Relaxed structures from a DFT study of NH2 on Se's site in free-standing monolayer 2H-MoSe2

They can include metastable forms and reference structures, such as a clean host or a free molecule. Learned potentials proposed many of the starting structures, and made any amorphous part.

A slab (H2Mo36NSe71, charge +1), relaxed in HSE06:
110
Lattice="19.6876 0 0 -9.8438 17.05 0 0 0 19" pbc="T T F"
Se 0.005 1.891 7.585
Se 3.281 1.902 7.666
Se 6.564 1.897 7.679
Se 9.848 1.896 7.681
Se 13.131 1.899 7.679
Se 16.413 1.909 7.657
Se -1.65 4.723 7.657
Se 1.651 4.716 7.664
Se 4.928 4.736 7.68
Se 8.206 4.737 7.684
Se 11.486 4.737 7.683
Se 14.765 4.736 7.677
Se -3.282 7.57 7.678
Se 0.005 7.571 7.67
Se 3.289 7.567 7.681
Se 6.568 7.576 7.685
Se 9.846 7.577 7.686
Se 13.124 7.576 7.683
Se -4.921 10.415 7.681
Se -1.637 10.413 7.678
Se 1.648 10.413 7.679
Se 4.93 10.414 7.685
Se 8.207 10.416 7.685
Se 11.485 10.416 7.684
Se -6.564 13.258 7.679
Se -3.279 13.257 7.678
Se 0.006 13.258 7.678
Se 3.291 13.257 7.679
Se 6.576 13.26 7.682
Se 9.847 13.256 7.679
Se -8.21 16.099 7.666
Se -4.918 16.101 7.671
Se -1.636 16.102 7.678
Se 1.648 16.103 7.678
Se 4.93 16.101 7.67
Se 8.226 16.103 7.664
Mo 0.005 0.049 9.297
Mo 3.275 0.003 9.312
Mo 6.561 0 9.326
Mo 9.85 0 9.329
Mo 13.138 0.002 9.325
Mo 16.43 0.011 9.307
Mo -1.597 2.816 9.27
Mo 1.6 2.812 9.297
Mo 4.916 2.843 9.328
Mo 8.204 2.841 9.333
Mo 11.491 2.842 9.332
Mo 14.781 2.845 9.328
Mo 0.002 5.657 9.307
Mo 3.277 5.664 9.33
Mo 6.564 5.681 9.336
Mo 9.847 5.682 9.337
Mo 13.129 5.681 9.334
Mo 16.411 5.669 9.328
Mo -4.919 8.518 9.332
Mo -1.636 8.512 9.325
Mo 1.645 8.512 9.326
Mo 4.925 8.517 9.335
Mo 8.206 8.523 9.338
Mo 11.487 8.523 9.336
Mo -6.562 11.365 9.332
Mo -3.278 11.361 9.329
Mo 0.005 11.36 9.327
Mo 3.288 11.362 9.331
Mo 6.571 11.367 9.335
Mo 9.846 11.366 9.336
Mo -4.923 14.209 9.326
Mo -1.637 14.206 9.327
Mo 1.649 14.207 9.327
Mo 4.935 14.211 9.326
Mo 8.217 14.221 9.33
Mo 11.48 14.212 9.327
N 0.149 1.808 10.547
Se 3.258 1.893 10.962
Se 6.559 1.892 10.978
Se 9.848 1.892 10.981
Se 13.136 1.893 10.978
Se 16.443 1.891 10.953
H -0.671 2.278 11.013
Se -1.619 4.706 10.953
Se 1.623 4.691 10.965
Se 4.921 4.731 10.984
Se 8.205 4.733 10.987
Se 11.488 4.734 10.986
Se 14.771 4.733 10.984
Se -3.275 7.569 10.977
Se 0.004 7.554 10.968
Se 3.279 7.563 10.98
Se 6.565 7.574 10.989
Se 9.847 7.576 10.989
Se 13.129 7.575 10.986
Se -4.918 10.416 10.981
Se -1.635 10.41 10.976
Se 1.645 10.41 10.977
Se 4.926 10.417 10.984
Se 8.207 10.419 10.988
Se 11.488 10.419 10.986
Se -6.563 13.265 10.978
Se -3.28 13.26 10.977
Se 0.006 13.257 10.976
Se 3.291 13.262 10.978
Se 6.574 13.27 10.98
Se 9.848 13.264 10.984
Se -8.214 16.123 10.962
Se -4.929 16.106 10.972
Se -1.639 16.102 10.977
Se 1.651 16.103 10.977
Se 4.944 16.111 10.968
Se 8.233 16.14 10.965
H 0.613 1.541 11.415

A slab (H2Mo36NSe71, net moment 1 μB), relaxed in HSE06:
110
Lattice="19.6876 0 0 -9.8438 17.05 0 0 0 19" pbc="T T F"
Se 3.346 1.861 7.507
Se 1.645 4.808 7.508
Se 0.009 1.899 7.585
Se 6.587 1.885 7.58
Se 9.852 1.89 7.601
Se 13.128 1.893 7.611
Se 16.414 1.896 7.625
Se -1.653 4.691 7.63
Se 4.934 4.743 7.572
Se 8.216 4.737 7.593
Se 11.493 4.737 7.612
Se 14.77 4.734 7.625
Se -3.284 7.56 7.632
Se -0.016 7.575 7.608
Se 3.285 7.603 7.58
Se 6.57 7.588 7.593
Se 9.852 7.582 7.611
Se 13.129 7.577 7.626
Se -4.928 10.415 7.632
Se -1.652 10.413 7.62
Se 1.632 10.421 7.604
Se 4.923 10.428 7.601
Se 8.209 10.426 7.612
Se 11.486 10.422 7.625
Se -6.579 13.267 7.632
Se -3.292 13.254 7.62
Se -0.009 13.256 7.611
Se 3.276 13.259 7.605
Se 6.563 13.264 7.611
Se 9.844 13.265 7.625
Se -8.248 16.114 7.63
Se -4.932 16.089 7.608
Se -1.644 16.094 7.604
Se 1.637 16.098 7.605
Se 4.916 16.099 7.607
Se 8.209 16.108 7.625
Mo 1.726 2.89 9.072
Mo 3.263 0.006 9.242
Mo 6.559 0.002 9.246
Mo 4.933 2.833 9.208
Mo 8.206 2.84 9.243
Mo -0.004 5.664 9.242
Mo 3.28 5.697 9.208
Mo 6.567 5.686 9.232
Mo 1.641 8.521 9.246
Mo 4.923 8.528 9.243
Mo 19.653 0.045 9.288
Mo 11.484 2.839 9.258
Mo 14.76 2.839 9.27
Mo 18.069 2.789 9.288
Mo 9.846 5.683 9.255
Mo 13.127 5.68 9.273
Mo 16.413 5.659 9.283
Mo -1.643 8.518 9.27
Mo 8.204 8.526 9.255
Mo 11.484 8.525 9.272
Mo 14.765 8.517 9.28
Mo -3.285 11.364 9.275
Mo -0.005 11.362 9.262
Mo 3.277 11.364 9.253
Mo 6.56 11.367 9.258
Mo 9.842 11.369 9.273
Mo 13.119 11.37 9.28
Mo -4.929 14.209 9.27
Mo -1.647 14.206 9.262
Mo 1.635 14.205 9.257
Mo 4.916 14.206 9.258
Mo 8.198 14.204 9.27
Mo 11.468 14.225 9.283
Mo -0.004 17.047 9.253
Mo 3.276 17.045 9.258
Mo 6.55 17.043 9.263
N -0.325 1.706 10.649
Se 3.246 1.92 10.843
Se 1.646 4.692 10.843
Se 6.552 1.902 10.885
Se 9.836 1.893 10.901
Se 13.114 1.887 10.912
Se 16.385 1.882 10.919
Se -1.608 4.694 10.918
Se 4.914 4.731 10.858
Se 8.195 4.734 10.893
Se 11.477 4.731 10.912
Se 14.762 4.728 10.927
Se -3.275 7.564 10.926
Se 0.009 7.558 10.899
Se 3.283 7.564 10.885
Se 6.557 7.571 10.893
Se 9.837 7.573 10.911
Se 13.121 7.573 10.926
Se -4.924 10.418 10.928
Se -1.639 10.414 10.92
Se 1.64 10.409 10.903
Se 4.917 10.413 10.901
Se 8.195 10.415 10.912
Se 11.479 10.418 10.926
Se -6.571 13.273 10.926
Se -3.285 13.265 10.92
Se -0.004 13.259 10.91
Se 3.274 13.255 10.905
Se 6.551 13.254 10.911
Se 9.835 13.261 10.927
Se -4.934 16.12 10.899
Se -1.65 16.107 10.903
Se 1.632 16.099 10.905
Se 4.91 16.095 10.911
Se 8.182 16.09 10.919
Se -8.223 16.152 10.917
H 0.501 2.183 11.001
H -0.817 1.424 11.493

A slab (H2Mo36NSe71, net moment 1 μB), relaxed in HSE06:
110
Lattice="19.6876 0 0 -9.8438 17.05 0 0 0 19" pbc="T T F"
Se 0 1.8 7.577
Se 3.277 1.89 7.749
Se 16.411 1.89 7.749
Se 0 7.689 7.74
Se -8.188 16.055 7.75
Se 8.189 16.056 7.75
Se 6.552 1.904 7.816
Se 9.844 1.906 7.826
Se 13.136 1.904 7.816
Se -1.63 4.746 7.773
Se 1.63 4.746 7.772
Se 4.91 4.739 7.806
Se 8.2 4.738 7.827
Se 11.488 4.738 7.827
Se 14.778 4.739 7.807
Se -3.271 7.588 7.816
Se 3.272 7.588 7.816
Se 6.556 7.573 7.829
Se 9.844 7.57 7.831
Se 13.132 7.573 7.829
Se -4.919 10.418 7.823
Se 4.92 10.418 7.823
Se 8.201 10.404 7.825
Se 11.487 10.404 7.825
Se -1.646 10.457 7.818
Se 1.647 10.457 7.818
Se -6.558 13.243 7.808
Se 6.559 13.244 7.808
Se 9.844 13.232 7.8
Se -3.281 13.274 7.816
Se 0 13.285 7.818
Se 3.281 13.274 7.815
Se -4.914 16.098 7.792
Se -1.64 16.118 7.818
Se 1.64 16.118 7.818
Se 4.914 16.099 7.791
Mo 0 0.011 9.345
H 0 3.698 9.269
Mo 3.263 -0.001 9.412
Mo 16.425 -0.001 9.412
Mo -1.545 2.722 9.357
Mo 1.545 2.722 9.357
Mo 4.875 2.838 9.446
Mo 14.813 2.838 9.446
Mo -3.265 5.676 9.445
Mo 3.265 5.676 9.445
Mo 0 5.872 9.42
Mo 8.21 14.202 9.44
Mo 11.478 14.202 9.44
Mo 6.549 0.007 9.459
Mo 9.844 0.013 9.471
Mo 13.139 0.007 9.458
Mo 8.192 2.846 9.474
Mo 11.496 2.846 9.474
Mo 6.549 5.674 9.472
Mo 9.844 5.678 9.481
Mo 13.139 5.674 9.472
Mo -4.91 8.524 9.473
Mo 4.91 8.524 9.472
Mo 8.2 8.516 9.479
Mo 11.488 8.516 9.479
Mo -1.627 8.557 9.459
Mo 1.628 8.557 9.459
Mo -3.288 11.386 9.471
Mo 0 11.396 9.469
Mo 3.288 11.386 9.47
Mo 6.563 11.362 9.471
Mo 9.844 11.356 9.468
Mo 13.125 11.362 9.471
Mo -4.93 14.216 9.457
Mo -1.644 14.226 9.469
Mo 1.644 14.226 9.469
Mo 4.931 14.216 9.456
N 0 1.774 10.411
Se -1.581 4.67 11.042
Se 1.582 4.67 11.042
Se 3.183 1.885 11.07
Se 6.522 1.901 11.106
Se 9.844 1.903 11.122
Se 13.166 1.901 11.105
Se 16.505 1.885 11.069
Se 4.882 4.724 11.105
Se 8.191 4.733 11.127
Se 11.497 4.733 11.127
Se 14.806 4.724 11.106
Se -3.255 7.563 11.105
Se 3.256 7.563 11.104
Se 6.548 7.569 11.123
Se 9.844 7.571 11.131
Se 13.14 7.569 11.123
Se -4.918 10.421 11.122
Se -1.644 10.446 11.116
Se 1.644 10.446 11.116
Se 4.919 10.421 11.122
Se 8.202 10.416 11.124
Se 11.486 10.416 11.124
Se -6.574 13.272 11.106
Se -3.291 13.283 11.116
Se 0 13.286 11.121
Se 3.292 13.283 11.116
Se 6.574 13.272 11.106
Se 9.844 13.265 11.102
Se -8.242 16.138 11.053
Se -4.955 16.119 11.093
Se -1.652 16.121 11.116
Se 1.652 16.121 11.116
Se 4.955 16.119 11.092
Se 8.242 16.138 11.053
Se 0 7.647 11.151
H 0 1.783 11.423

A slab (H2Mo36NSe71, charge -1), relaxed in HSE06:
110
Lattice="19.6876 0 0 -9.8438 17.05 0 0 0 19" pbc="T T F"
Se -0.003 1.895 7.55
Se 13.088 1.886 7.538
Se 16.323 1.859 7.455
Se 14.743 4.749 7.524
Se -1.652 4.826 7.455
Se -3.293 7.614 7.537
Se 3.269 1.892 7.604
Se 6.557 1.893 7.583
Se 9.829 1.892 7.57
Se 1.643 4.68 7.609
Se 4.907 4.733 7.602
Se 8.185 4.74 7.587
Se 11.461 4.741 7.56
Se 0.011 7.588 7.564
Se 3.275 7.554 7.609
Se 6.55 7.579 7.603
Se 9.827 7.587 7.586
Se 13.109 7.595 7.56
Se -4.927 10.434 7.57
Se -1.636 10.43 7.569
Se 1.648 10.418 7.592
Se 4.923 10.418 7.608
Se 8.195 10.429 7.604
Se 11.472 10.433 7.587
Se -6.564 13.267 7.583
Se -3.278 13.263 7.576
Se 0.005 13.258 7.58
Se 3.287 13.255 7.592
Se 6.58 13.278 7.61
Se 9.839 13.275 7.602
Se -8.208 16.114 7.604
Se -4.916 16.099 7.58
Se -1.641 16.099 7.576
Se 1.634 16.093 7.57
Se 4.919 16.088 7.565
Se 8.253 16.128 7.61
Mo 17.955 2.895 8.985
Mo 13.119 0.003 9.205
Mo 16.399 0.019 9.192
Mo 4.931 2.837 9.244
Mo 8.2 2.839 9.23
Mo 11.475 2.842 9.208
Mo 14.744 2.837 9.156
Mo -3.288 5.705 9.155
Mo -0.021 5.681 9.191
Mo 6.552 5.681 9.248
Mo 9.835 5.686 9.227
Mo 13.113 5.69 9.193
Mo -4.927 8.533 9.208
Mo -1.647 8.529 9.205
Mo 1.633 8.523 9.239
Mo 8.196 8.529 9.247
Mo 11.478 8.531 9.227
Mo -6.562 11.37 9.23
Mo -3.28 11.368 9.222
Mo 0 11.366 9.231
Mo 3.279 11.368 9.248
Mo 9.84 11.376 9.249
Mo -8.194 14.202 9.244
Mo -4.914 14.206 9.231
Mo -1.637 14.206 9.227
Mo 1.641 14.208 9.231
Mo 4.92 14.216 9.239
Mo -6.542 17.038 9.24
Mo -3.275 17.044 9.231
Mo 0 17.048 9.222
Mo 0.056 0.065 9.277
Mo 1.612 2.76 9.277
Mo 3.265 5.653 9.26
Mo 4.913 8.52 9.255
Mo 6.563 11.377 9.256
Mo 8.221 14.237 9.26
N 0.403 1.661 10.699
Se 13.139 1.905 10.844
Se 16.46 1.94 10.782
Se -1.653 4.667 10.782
Se 14.775 4.731 10.807
Se -3.283 7.56 10.844
Se 3.314 1.88 10.895
Se 6.576 1.886 10.886
Se 9.852 1.894 10.87
Se 1.573 4.694 10.883
Se 4.915 4.725 10.903
Se 8.205 4.732 10.883
Se 11.492 4.736 10.858
Se -0.024 7.557 10.858
Se 3.26 7.562 10.897
Se 6.557 7.575 10.9
Se 9.846 7.576 10.882
Se 13.129 7.571 10.858
Se -4.918 10.412 10.87
Se -1.645 10.409 10.869
Se 1.631 10.416 10.89
Se 4.916 10.422 10.901
Se 8.203 10.425 10.9
Se 11.489 10.419 10.883
Se -6.548 13.254 10.886
Se -3.274 13.255 10.877
Se 0.001 13.261 10.88
Se 3.279 13.271 10.89
Se 6.566 13.287 10.897
Se 9.85 13.271 10.903
Se -8.174 16.082 10.895
Se -4.905 16.093 10.887
Se -1.632 16.1 10.877
Se 1.648 16.112 10.869
Se 4.928 16.133 10.859
Se 8.206 16.182 10.884
H -0.434 2.145 10.987
H 0.892 1.377 11.545

A slab (H2Mo36NSe71, charge +1), relaxed in rev-vdW-DF2:
110
Lattice="19.8217 0 0 -9.9108 17.1661 0 0 0 19" pbc="T T F"
Se 0 1.871 7.559
Se 3.31 1.911 7.733
Se 16.512 1.911 7.732
Se -1.698 4.791 7.714
Se 1.699 4.791 7.715
Se -8.255 16.191 7.733
Se 8.255 16.191 7.732
Se 6.606 1.912 7.792
Se 9.911 1.912 7.804
Se 13.216 1.912 7.791
Se 4.973 4.773 7.781
Se 8.264 4.771 7.805
Se 11.557 4.771 7.804
Se 14.848 4.773 7.78
Se -3.316 7.637 7.785
Se 0 7.642 7.762
Se 3.316 7.637 7.786
Se 6.614 7.631 7.805
Se 9.911 7.63 7.81
Se 13.207 7.632 7.804
Se -4.962 10.49 7.801
Se -1.655 10.491 7.795
Se 1.655 10.491 7.795
Se 4.962 10.49 7.801
Se 8.261 10.486 7.804
Se 11.561 10.487 7.804
Se -6.61 13.344 7.788
Se -3.305 13.348 7.796
Se 3.305 13.348 7.795
Se 6.61 13.344 7.788
Se 9.911 13.339 7.781
Se 0 13.351 7.798
Se -4.948 16.207 7.771
Se -1.65 16.214 7.796
Se 1.65 16.214 7.796
Se 4.949 16.206 7.77
H 0 3.843 9.258
Mo 3.284 0.008 9.413
Mo 16.538 0.008 9.412
Mo 0 0.063 9.351
Mo -1.582 2.809 9.354
Mo 1.582 2.809 9.355
Mo 4.926 2.863 9.446
Mo 14.896 2.863 9.445
Mo 0 5.717 9.408
Mo 3.307 5.712 9.444
Mo 16.515 5.712 9.443
Mo 8.27 14.319 9.444
Mo 11.552 14.319 9.445
Mo 6.595 0.003 9.459
Mo 9.911 0.002 9.472
Mo 13.227 0.003 9.458
Mo 8.252 2.864 9.475
Mo 11.571 2.864 9.474
Mo 6.607 5.72 9.474
Mo 9.911 5.722 9.483
Mo 13.215 5.72 9.473
Mo -1.651 8.568 9.456
Mo 1.651 8.568 9.456
Mo 4.957 8.58 9.474
Mo 8.26 8.584 9.483
Mo 11.562 8.584 9.482
Mo 14.865 8.58 9.473
Mo -3.307 11.441 9.471
Mo 0 11.439 9.468
Mo 3.308 11.441 9.471
Mo 6.612 11.448 9.474
Mo 9.911 11.448 9.473
Mo 13.21 11.448 9.474
Mo -4.965 14.31 9.458
Mo -1.655 14.305 9.469
Mo 1.655 14.305 9.469
Mo 4.965 14.31 9.458
N -0.001 1.864 10.415
Se 3.214 1.908 11.084
Se 6.576 1.909 11.131
Se 9.911 1.908 11.145
Se 13.247 1.909 11.13
Se 16.608 1.908 11.082
Se -1.641 4.71 11.09
Se 1.64 4.71 11.091
Se 4.941 4.758 11.131
Se 14.88 4.758 11.13
Se -3.297 7.611 11.132
Se 0 7.595 11.118
Se 3.297 7.611 11.133
Se -4.958 10.492 11.147
Se -1.652 10.477 11.136
Se 1.652 10.477 11.136
Se 4.958 10.492 11.147
Se 0 13.35 11.14
Se -6.623 13.372 11.133
Se -3.314 13.356 11.138
Se 3.314 13.356 11.137
Se 6.623 13.373 11.132
Se 9.911 13.373 11.13
Se -4.988 16.228 11.116
Se -1.662 16.217 11.138
Se 1.663 16.217 11.138
Se 4.988 16.229 11.115
Se -8.306 16.275 11.079
Se 8.306 16.276 11.079
Se 8.254 4.765 11.153
Se 11.568 4.765 11.152
Se 6.604 7.627 11.152
Se 9.911 7.63 11.158
Se 13.218 7.626 11.151
Se 8.261 10.498 11.152
Se 11.561 10.498 11.151
H -0.003 1.874 11.441

A slab (H2Mo36NSe71, net moment 1 μB), relaxed in rev-vdW-DF2:
110
Lattice="19.8217 0 0 -9.9108 17.1661 0 0 0 19" pbc="T T F"
Se -0.008 1.912 7.55
Se 16.458 1.89 7.482
Se -1.667 4.829 7.482
Se 14.849 4.778 7.545
Se 3.297 1.908 7.598
Se 6.603 1.907 7.587
Se 9.901 1.906 7.577
Se 13.189 1.904 7.554
Se 1.659 4.722 7.597
Se 4.948 4.766 7.599
Se 8.248 4.771 7.589
Se 11.546 4.773 7.57
Se 0.01 7.627 7.576
Se 3.303 7.611 7.603
Se 6.601 7.63 7.599
Se 9.9 7.636 7.588
Se 13.203 7.641 7.57
Se -3.313 7.653 7.554
Se -4.959 10.5 7.577
Se -1.647 10.493 7.577
Se 1.66 10.486 7.591
Se 4.96 10.488 7.603
Se 8.256 10.495 7.599
Se 11.555 10.499 7.589
Se 0.006 13.348 7.584
Se 3.312 13.347 7.591
Se -6.609 13.355 7.587
Se -3.301 13.351 7.582
Se 6.623 13.361 7.603
Se 9.91 13.359 7.599
Se -8.263 16.218 7.598
Se -4.951 16.21 7.583
Se -1.65 16.21 7.581
Se 1.652 16.207 7.577
Se 4.963 16.205 7.576
Se 8.303 16.229 7.598
Mo 18.096 2.904 9.073
Mo 13.216 0.006 9.239
Mo 16.535 0.02 9.228
Mo 11.558 2.862 9.241
Mo 14.855 2.858 9.205
Mo -3.307 5.733 9.205
Mo -0.009 5.698 9.228
Mo 13.206 5.727 9.231
Mo -4.959 8.586 9.241
Mo -1.656 8.579 9.239
Mo 9.913 -0.001 9.251
Mo 0.034 0.053 9.28
Mo 1.623 2.805 9.28
Mo 4.959 2.859 9.267
Mo 8.257 2.86 9.257
Mo 3.29 5.697 9.276
Mo 6.602 5.72 9.27
Mo 9.905 5.724 9.255
Mo 1.65 8.576 9.261
Mo 4.951 8.577 9.274
Mo 8.255 8.585 9.269
Mo 11.559 8.587 9.255
Mo -6.607 11.446 9.257
Mo -3.302 11.442 9.251
Mo 0.002 11.44 9.256
Mo 3.305 11.443 9.268
Mo 9.91 11.45 9.27
Mo 6.611 11.451 9.274
Mo -8.255 14.303 9.267
Mo -4.951 14.304 9.257
Mo -1.648 14.303 9.254
Mo 1.657 14.305 9.256
Mo 4.961 14.31 9.262
Mo 8.274 14.329 9.276
Mo -6.597 17.16 9.26
Mo -3.3 17.163 9.257
N 0.326 1.72 10.66
Se 3.32 1.898 10.936
Se 6.616 1.902 10.933
Se 9.917 1.907 10.922
Se 13.226 1.917 10.904
Se 16.558 1.936 10.859
Se -1.657 4.719 10.859
Se 1.609 4.724 10.931
Se 4.952 4.762 10.945
Se 8.262 4.765 10.933
Se 11.568 4.769 10.915
Se 14.871 4.766 10.879
Se -3.306 7.615 10.904
Se -0.013 7.604 10.91
Se 3.291 7.615 10.941
Se 6.606 7.627 10.944
Se 9.913 7.628 10.932
Se 13.217 7.624 10.915
Se -4.952 10.485 10.922
Se -1.652 10.479 10.921
Se 1.648 10.484 10.935
Se 4.954 10.491 10.943
Se 8.26 10.493 10.944
Se 11.567 10.49 10.933
Se -6.598 13.347 10.934
Se -3.298 13.346 10.926
Se 0.004 13.349 10.927
Se 3.307 13.358 10.935
Se 6.613 13.369 10.941
Se 9.915 13.357 10.945
Se -8.243 16.203 10.936
Se -4.946 16.207 10.933
Se -1.644 16.21 10.926
Se 1.662 16.219 10.921
Se 4.971 16.237 10.91
Se 8.276 16.271 10.931
H -0.516 2.205 11.004
H 0.819 1.435 11.518

A slab (H2Mo36NSe71, charge -1), relaxed in rev-vdW-DF2:
110
Lattice="19.8217 0 0 -9.9108 17.1661 0 0 0 19" pbc="T T F"
Se 3.366 1.887 7.427
Se 1.665 4.832 7.427
Se -0.004 1.905 7.487
Se 6.635 1.901 7.505
Se 9.921 1.904 7.535
Se 13.218 1.903 7.546
Se 4.975 4.78 7.491
Se 8.278 4.772 7.526
Se -0.012 7.632 7.527
Se 6.619 7.644 7.526
Se 9.924 7.637 7.55
Se 3.312 7.657 7.505
Se 1.645 10.497 7.533
Se 4.958 10.501 7.535
Se -0.007 13.347 7.543
Se 3.299 13.353 7.541
Se 6.605 13.357 7.546
Se -4.959 16.2 7.527
Se -1.649 16.203 7.533
Se 1.651 16.208 7.541
Se 4.952 16.21 7.545
Se 16.535 1.908 7.573
Se -1.654 4.711 7.568
Se 11.578 4.77 7.552
Se 14.88 4.762 7.564
Se -3.298 7.601 7.572
Se 13.225 7.629 7.566
Se -4.959 10.488 7.57
Se -1.662 10.486 7.553
Se 8.268 10.503 7.552
Se 11.567 10.5 7.566
Se -3.312 13.345 7.553
Se -6.629 13.37 7.572
Se 9.912 13.366 7.564
Se -8.309 16.239 7.568
Se 8.268 16.227 7.573
Mo 1.709 2.893 8.993
Mo 4.967 2.858 9.147
Mo 3.306 5.734 9.147
Mo 3.306 0.03 9.175
Mo 6.607 0.002 9.192
Mo 8.262 2.86 9.196
Mo 11.563 2.855 9.217
Mo 14.852 2.855 9.229
Mo 0.027 5.709 9.175
Mo 6.615 5.727 9.183
Mo 9.917 5.723 9.214
Mo 13.224 5.717 9.234
Mo 16.533 5.686 9.244
Mo -4.948 8.576 9.24
Mo -1.644 8.579 9.223
Mo 1.654 8.582 9.192
Mo 4.956 8.586 9.196
Mo 8.262 8.588 9.214
Mo 11.568 8.586 9.233
Mo -3.303 11.444 9.232
Mo -0.003 11.442 9.215
Mo 3.299 11.443 9.208
Mo 6.602 11.447 9.217
Mo -6.61 11.455 9.24
Mo 9.912 11.455 9.234
Mo -4.956 14.314 9.223
Mo -1.655 14.304 9.215
Mo 1.646 14.302 9.213
Mo 4.947 14.303 9.218
Mo 8.247 14.296 9.229
Mo 11.539 14.336 9.244
Mo -0.003 17.163 9.208
Mo 3.298 17.16 9.218
Mo 6.588 17.155 9.228
Mo -0.046 0.093 9.261
Mo -1.595 2.775 9.261
N -0.405 1.674 10.725
Se 3.24 1.948 10.8
Se 1.655 4.693 10.799
Se 4.944 4.762 10.823
Se 6.587 1.916 10.855
Se 9.899 1.905 10.879
Se 13.2 1.897 10.898
Se 16.495 1.897 10.899
Se -1.584 4.72 10.892
Se 8.249 4.767 10.869
Se 11.559 4.763 10.892
Se 14.872 4.755 10.912
Se -3.283 7.609 10.902
Se 0.02 7.601 10.865
Se 3.3 7.608 10.855
Se 6.601 7.622 10.869
Se 9.906 7.627 10.891
Se 13.218 7.626 10.907
Se -4.952 10.492 10.907
Se -1.645 10.485 10.897
Se 1.652 10.477 10.877
Se 4.948 10.481 10.879
Se 8.252 10.49 10.892
Se 11.561 10.496 10.907
Se -0.004 13.349 10.887
Se 3.294 13.344 10.885
Se 6.59 13.344 10.898
Se -6.614 13.38 10.902
Se -3.304 13.36 10.897
Se 9.902 13.363 10.912
Se -4.97 16.244 10.865
Se -1.664 16.22 10.877
Se 1.641 16.208 10.885
Se 4.94 16.204 10.898
Se 8.239 16.198 10.899
Se -8.267 16.296 10.892
H 0.439 2.16 11.038
H 18.903 1.378 11.573
